Relaxed structures: Fm-3m KF(100) on C2/c BiVO4(010)

2 cells of KF(100) on 1 of BiVO4(010), with [010] along [001]; the film is strained by −3.0% and −3.1% in the plane and +1.3% along its normal. The learned potential PET-MAD placed the film on the substrate, for up to three pairs of terminations. DFT then relaxed up to 6 Å on each side of the interface, with the rest of the substrate held and the rest of the film rigid, and the same atoms of each slab alone.

The interface (8 Bi, 14 F, 14 K, 32 O and 8 V atoms), relaxed in r2SCAN+rVV10:
76
Lattice="5.1104 0 0 0.0016 5.1177 0 0 0 53.76" pbc="T T F"
O 2.017 1.145 6.681
O 0.517 3.979 6.686
V 1.276 0.001 7.623
Bi 3.841 2.563 7.657
O 5.075 0.831 8.529
O 2.606 4.291 8.51
O 2.585 1.801 9.469
O 5.09 3.321 9.462
V 1.279 2.558 10.364
Bi 3.837 5.117 10.366
O 0.594 1.327 11.31
O 1.96 3.794 11.304
O 3.12 1.288 12.412
O 4.547 3.829 12.412
Bi 1.278 0 13.329
V 3.834 2.559 13.334
O 0 1.835 14.25
O 2.557 3.282 14.25
O 2.556 0.724 15.289
O 0.001 4.394 15.289
V 3.833 0 16.205
Bi 1.278 2.559 16.21
O 4.546 1.271 17.127
O 3.121 3.847 17.127
O 1.991 1.271 18.194
O 0.566 3.847 18.194
V 1.278 0 19.116
Bi 3.834 2.559 19.111
O 0.001 0.724 20.032
O 2.556 4.394 20.032
O 2.555 1.835 21.071
O 0.001 3.282 21.071
Bi 3.833 0 21.992
V 1.278 2.559 21.987
O 0.565 1.288 22.909
O 1.992 3.83 22.909
O 3.121 1.304 23.99
O 4.529 3.792 24
Bi 1.313 0.02 24.918
V 3.842 2.548 24.933
O 0.036 1.824 25.824
O 2.596 3.346 25.856
O 2.591 0.841 26.72
O 0.119 4.338 26.929
V 3.839 0.052 27.671
Bi 1.326 2.609 27.74
O 4.501 1.246 28.627
O 3.002 4.064 28.628
F 1.254 2.627 30.224
K 1.279 0.067 30.814
K 3.818 2.636 30.877
F 3.837 0.073 31.315
F 1.282 0.055 33.637
K 1.274 2.615 33.661
F 3.829 2.621 33.68
K 3.837 0.061 33.766
K 1.277 0.054 36.368
F 3.832 0.054 36.368
F 1.278 2.613 36.368
K 3.833 2.613 36.368
F 1.277 0.054 39.04
K 3.832 0.054 39.04
K 1.278 2.613 39.04
F 3.833 2.613 39.04
K 1.277 0.054 41.712
F 3.832 0.054 41.712
F 1.278 2.613 41.712
K 3.833 2.613 41.712
F 1.284 0.061 44.393
K 3.841 0.061 44.387
K 1.286 2.62 44.387
F 3.84 2.62 44.393
F 3.831 0.054 47.041
F 1.277 2.613 47.041
K 1.276 0.054 47.064
K 3.833 2.613 47.064

The strained slab of Fm-3m KF(100) alone (14 F and 14 K atoms), relaxed in r2SCAN+rVV10:
28
Lattice="5.1104 0 0 0.0016 5.1177 0 0 0 30.24" pbc="T T F"
K 1.278 0.052 7.087
F 3.833 0.052 7.119
F 1.277 2.61 7.113
K 3.833 2.611 7.101
F 1.279 0.051 9.776
K 3.836 0.051 9.791
K 1.28 2.609 9.783
F 3.835 2.611 9.783
K 1.282 0.05 12.457
F 3.837 0.05 12.457
F 1.283 2.609 12.457
K 3.838 2.609 12.457
F 1.282 0.05 15.129
K 3.837 0.05 15.129
K 1.283 2.609 15.129
F 3.838 2.609 15.129
K 1.282 0.05 17.801
F 3.837 0.05 17.801
F 1.283 2.609 17.801
K 3.838 2.609 17.801
F 1.288 0.057 20.483
K 3.845 0.057 20.476
K 1.291 2.616 20.476
F 3.844 2.616 20.483
F 3.836 0.05 23.13
F 1.281 2.608 23.13
K 1.281 0.05 23.153
K 3.837 2.609 23.153

The interface (8 Bi, 14 F, 14 K, 32 O and 8 V atoms), relaxed in r2SCAN+rVV10:
76
Lattice="5.1104 0 0 0.0016 5.1177 0 0 0 53.76" pbc="T T F"
O 2.406 1.825 6.676
O 0.123 3.327 6.705
V 1.275 2.559 7.631
Bi 3.843 5.098 7.662
O 0.452 1.229 8.517
O 2.111 3.873 8.528
O 3.075 1.259 9.474
O 4.592 3.86 9.474
Bi 1.28 0.001 10.377
V 3.83 2.558 10.373
O 5.068 1.871 11.313
O 2.597 3.245 11.318
O 2.556 0.724 12.405
O 0.001 4.394 12.405
V 3.833 0 13.321
Bi 1.278 2.559 13.326
O 4.546 1.271 14.243
O 3.121 3.847 14.243
O 1.991 1.271 15.311
O 0.566 3.847 15.311
V 1.278 0 16.233
Bi 3.834 2.559 16.228
O 0.001 0.724 17.149
O 2.556 4.394 17.149
O 2.555 1.835 18.187
O 0.001 3.282 18.187
Bi 3.833 0 19.108
V 1.278 2.559 19.103
O 0.565 1.288 20.025
O 1.992 3.83 20.025
O 3.12 1.288 21.093
O 4.547 3.829 21.093
Bi 1.278 0 22.01
V 3.834 2.559 22.015
O 0 1.835 22.931
O 2.557 3.282 22.931
O 2.594 0.704 24.004
O 5.086 4.403 23.998
V 3.84 0.005 24.936
Bi 1.269 2.578 24.927
O 4.58 1.291 25.838
O 3.062 3.868 25.857
O 0.452 3.84 26.778
O 2.075 1.367 26.895
V 1.254 0.002 27.681
Bi 3.805 2.588 27.75
O 0.086 0.703 28.646
O 2.385 4.314 28.636
F 3.788 2.531 30.236
K 1.234 2.536 30.83
K 3.792 5.094 30.886
F 1.238 5.095 31.328
F 1.231 2.533 33.647
K 3.786 2.531 33.668
F 3.787 5.09 33.689
K 1.232 5.091 33.778
K 1.23 2.531 36.378
F 3.786 2.531 36.378
F 1.231 5.09 36.378
K 3.786 5.09 36.378
F 1.23 2.531 39.05
K 3.786 2.531 39.05
K 1.231 5.09 39.05
F 3.786 5.09 39.05
K 1.23 2.531 41.722
F 3.786 2.531 41.722
F 1.231 5.09 41.722
K 3.786 5.09 41.722
F 1.237 2.538 44.403
K 3.794 2.538 44.397
K 1.24 5.097 44.397
F 3.793 5.097 44.403
K 1.23 2.531 47.074
F 3.784 2.531 47.051
F 1.23 5.089 47.051
K 3.786 5.09 47.074
